Relaxed structures: Fd-3m PrMg2(110) on F-43m CdS(110)

1 cell of PrMg2(110) on 2 of CdS(110), with [1-10] along [001]; the film is strained by −4.6% and −4.6% in the plane and +4.0% along its normal. The learned potential PET-MAD placed the film on the substrate, for up to three pairs of terminations. DFT then relaxed up to 6 Å on each side of the interface, with the rest of the substrate held and the rest of the film rigid, and the same atoms of each slab alone.

The interface (22 Cd, 16 Mg, 8 Pr and 22 S atoms), relaxed in r2SCAN+rVV10:
68
Lattice="0 5.862 0 -8.2902 0 0 0 0 48" pbc="T T F"
S -6.21 1.59 6.939
S -2.065 1.59 6.939
Cd -8.283 0.443 7.588
Cd -4.138 0.443 7.588
Cd -6.213 2.965 9.036
Cd -2.067 2.965 9.036
S -8.285 4.418 9.205
S -4.14 4.418 9.205
S -6.214 1.511 11.177
S -2.069 1.511 11.177
Cd -8.287 0.048 11.271
Cd -4.142 0.048 11.271
Cd -6.218 2.931 13.281
Cd -2.072 2.931 13.281
S -4.145 4.396 13.281
S 0 4.396 13.281
Cd -4.145 0 15.353
Cd 0 0 15.353
S -6.218 1.466 15.353
S -2.072 1.466 15.353
Cd -6.218 2.931 17.426
Cd -2.072 2.931 17.426
S -4.145 4.396 17.426
S 0 4.396 17.426
Cd -4.145 0 19.498
Cd 0 0 19.498
S -6.218 1.466 19.498
S -2.072 1.466 19.498
Cd -6.218 2.931 21.571
Cd -2.072 2.931 21.571
S -4.145 4.396 21.571
S 0 4.396 21.571
Cd -4.133 0.013 23.634
Cd -0.036 0.003 23.631
S -6.235 1.446 23.642
S -2.08 1.485 23.623
Cd -6.367 3.048 25.555
Cd -1.942 2.991 25.645
S -4.157 4.32 25.638
S -0.029 4.606 25.816
S -2.126 1.35 27.633
Cd -4.854 5.626 27.772
S -6.452 2.464 28.11
Mg -3.875 2.879 28.404
Cd -8.104 5.513 28.371
Pr -0.659 2.697 29.786
Mg -5.893 4.178 30.114
Mg -5.87 1.207 30.196
Pr -2.764 5.69 30.184
Mg -3.753 2.744 31.602
Mg -8.007 5.656 31.602
Mg -1.732 1.264 33.206
Pr -6.835 2.711 33.205
Mg -1.727 4.191 33.207
Pr -4.959 5.655 33.184
Mg -3.792 2.727 34.806
Mg -7.943 5.657 34.8
Mg -5.863 1.261 36.392
Pr -0.767 2.728 36.394
Mg -5.866 4.188 36.395
Pr -2.686 5.666 36.414
Mg -3.793 2.728 37.994
Mg -7.9 5.659 37.986
Pr -4.868 5.654 39.484
Mg -1.701 1.274 39.57
Pr -6.755 2.731 39.581
Mg -1.699 4.182 39.574
Mg -7.823 5.663 41.093

The strained slab of Fd-3m PrMg2(110) alone (16 Mg and 8 Pr atoms), relaxed in r2SCAN+rVV10:
24
Lattice="0 5.862 0 -8.2902 0 0 0 0 25.6" pbc="T T F"
Mg -3.7 2.744 6.463
Mg -5.88 1.267 7.994
Mg -5.88 4.221 7.995
Pr -0.759 2.744 8.085
Pr -2.61 5.675 8.061
Mg -3.775 2.744 9.625
Mg -7.928 5.675 9.585
Mg -1.711 1.278 11.191
Pr -6.832 2.744 11.189
Mg -1.713 4.212 11.191
Pr -4.886 5.675 11.176
Mg -3.786 2.745 12.802
Mg -7.937 5.674 12.796
Mg -5.856 1.279 14.388
Pr -0.761 2.746 14.39
Mg -5.86 4.205 14.391
Pr -2.68 5.684 14.411
Mg -3.787 2.745 15.99
Mg -7.894 5.676 15.982
Pr -4.862 5.672 17.481
Mg -1.695 1.292 17.567
Pr -6.749 2.749 17.578
Mg -1.693 4.2 17.57
Mg -7.817 5.681 19.089

The interface (22 Cd, 16 Mg, 8 Pr and 22 S atoms), relaxed in r2SCAN+rVV10:
68
Lattice="0 5.862 0 -8.2902 0 0 0 0 48" pbc="T T F"
S -6.21 1.59 7.082
S -2.065 1.59 7.082
Cd -8.283 0.443 7.731
Cd -4.138 0.443 7.731
Cd -6.213 2.965 9.179
Cd -2.067 2.965 9.179
S -8.285 4.418 9.348
S -4.14 4.418 9.348
S -6.214 1.511 11.319
S -2.069 1.511 11.319
Cd -8.287 0.048 11.414
Cd -4.142 0.048 11.414
Cd -6.218 2.931 13.424
Cd -2.072 2.931 13.424
S -4.145 4.396 13.424
S 0 4.396 13.424
Cd -4.145 0 15.496
Cd 0 0 15.496
S -6.218 1.466 15.496
S -2.072 1.466 15.496
Cd -6.218 2.931 17.569
Cd -2.072 2.931 17.569
S -4.145 4.396 17.569
S 0 4.396 17.569
Cd -4.145 0 19.642
Cd 0 0 19.642
S -6.218 1.466 19.642
S -2.072 1.466 19.642
Cd -6.218 2.931 21.714
Cd -2.072 2.931 21.714
S -4.145 4.396 21.714
S 0 4.396 21.714
Cd -8.228 0.173 23.64
S -2.153 1.386 23.713
Cd -4.251 5.795 23.824
S -6.174 1.578 23.92
S -0.038 4.271 25.435
Cd -2.236 3.012 25.603
S -4.23 4.494 26.01
Cd -6.262 2.937 26.147
Cd -0.263 5.537 27.546
S -1.912 1.854 27.887
Cd -3.287 5.236 28.402
S -6.588 2.395 28.777
Mg -0.849 3.616 29.635
Pr -6.205 5.271 29.745
Pr -3.953 2.285 29.802
Mg -0.927 0.704 30.033
Mg -7.128 2.283 31.439
Mg -3.061 5.124 31.387
Mg -5.077 0.788 32.949
Pr -1.868 2.238 32.96
Mg -5.078 3.723 32.974
Pr -8.261 5.165 32.962
Mg -7.152 2.241 34.585
Mg -3.01 5.179 34.568
Mg -0.946 0.777 36.158
Pr -4.142 2.246 36.158
Mg -0.945 3.709 36.159
Pr -6.037 5.175 36.156
Mg -7.184 2.244 37.748
Mg -3.003 5.17 37.754
Mg -5.096 0.777 39.333
Pr -1.893 2.237 39.343
Mg -5.096 3.708 39.332
Pr -0.007 5.183 39.344
Mg -7.224 2.244 40.933
Mg -2.966 5.168 40.928

The strained slab of Fd-3m PrMg2(110) alone (16 Mg and 8 Pr atoms), relaxed in r2SCAN+rVV10:
24
Lattice="0 5.862 0 -8.2902 0 0 0 0 25.6" pbc="T T F"
Mg -0.963 0.792 7.25
Mg -0.964 3.724 7.247
Pr -4.144 2.257 7.372
Pr -6.064 5.186 7.359
Mg -7.157 2.256 8.791
Mg -3.058 5.189 8.799
Mg -5.112 0.788 10.41
Pr -1.949 2.261 10.362
Mg -5.107 3.718 10.413
Pr -8.27 5.187 10.363
Mg -7.193 2.253 11.988
Mg -3.025 5.188 11.985
Mg -0.963 0.79 13.579
Pr -4.16 2.259 13.578
Mg -0.962 3.723 13.579
Pr -6.055 5.188 13.576
Mg -7.202 2.257 15.168
Mg -3.02 5.183 15.174
Mg -5.113 0.79 16.753
Pr -1.91 2.25 16.763
Mg -5.113 3.721 16.752
Pr -0.025 5.196 16.764
Mg -2.984 5.181 18.348
Mg -7.242 2.257 18.353

The interface (22 Cd, 16 Mg, 8 Pr and 22 S atoms), relaxed in r2SCAN+rVV10:
68
Lattice="0 5.862 0 -8.2902 0 0 0 0 48" pbc="T T F"
S -6.21 1.59 7.428
S -2.065 1.59 7.428
Cd -8.283 0.443 8.077
Cd -4.138 0.443 8.077
Cd -6.213 2.965 9.525
Cd -2.067 2.965 9.525
S -8.285 4.418 9.694
S -4.14 4.418 9.694
S -6.214 1.511 11.666
S -2.069 1.511 11.666
Cd -8.287 0.048 11.76
Cd -4.142 0.048 11.76
Cd -6.218 2.931 13.77
Cd -2.072 2.931 13.77
S -4.145 4.396 13.77
S 0 4.396 13.77
Cd -4.145 0 15.843
Cd 0 0 15.843
S -6.218 1.466 15.843
S -2.072 1.466 15.843
Cd -6.218 2.931 17.915
Cd -2.072 2.931 17.915
S -4.145 4.396 17.915
S 0 4.396 17.915
Cd -4.145 0 19.988
Cd 0 0 19.988
S -6.218 1.466 19.988
S -2.072 1.466 19.988
Cd -6.218 2.931 22.061
Cd -2.072 2.931 22.061
S -4.145 4.396 22.061
S 0 4.396 22.061
Cd -4.11 0.076 24.081
S -6.264 1.397 24.059
Cd -0.07 5.827 24.138
S -2.053 1.534 24.213
S -4.169 4.336 26.012
Cd -6.263 2.864 26.061
Cd -2.04 3.017 26.31
S -8.243 4.489 26.274
S -5.776 1.655 28.334
Cd -5.12 4.864 28.304
Cd -8.223 5.7 28.655
S -1.694 2.223 28.757
Mg -2.829 0.102 29.496
Mg -7.352 3.084 29.466
Pr -3.998 3.041 30.714
Pr -6.072 0.115 31.088
Mg -0.922 1.62 31.304
Mg -0.89 4.578 31.312
Mg -3.073 0.142 32.63
Mg -7.052 3.064 32.615
Mg -5.075 1.596 34.246
Pr -1.933 3.079 34.227
Mg -5.073 4.534 34.23
Pr -8.232 0.129 34.354
Mg -3.007 0.122 35.842
Mg -7.146 3.054 35.848
Mg -0.931 1.587 37.419
Mg -0.935 4.52 37.423
Pr -6.06 0.123 37.463
Pr -4.095 3.061 37.462
Mg -2.982 0.125 39.039
Mg -7.172 3.055 39.03
Pr -8.257 0.127 40.459
Pr -1.886 3.054 40.471
Mg -5.076 1.592 40.583
Mg -5.077 4.524 40.58

The strained slab of Fd-3m PrMg2(110) alone (16 Mg and 8 Pr atoms), relaxed in r2SCAN+rVV10:
24
Lattice="0 5.862 0 -8.2902 0 0 0 0 25.6" pbc="T T F"
Mg -3.221 0.137 7.175
Mg -6.895 3.072 7.176
Mg -0.913 1.605 8.724
Mg -0.913 4.536 8.726
Pr -6.037 0.14 8.928
Pr -4.078 3.069 8.929
Mg -2.972 0.139 10.423
Mg -7.144 3.071 10.424
Pr -8.248 0.141 12.009
Mg -5.059 1.605 12.024
Pr -1.868 3.07 12.01
Mg -5.059 4.537 12.023
Mg -2.988 0.139 13.612
Mg -7.127 3.071 13.618
Pr -6.041 0.14 15.233
Mg -0.912 1.604 15.189
Pr -4.076 3.078 15.232
Mg -0.916 4.537 15.193
Mg -2.962 0.142 16.81
Mg -7.153 3.072 16.8
Pr -8.238 0.144 18.229
Pr -1.867 3.071 18.241
Mg -5.057 1.609 18.354
Mg -5.058 4.54 18.35
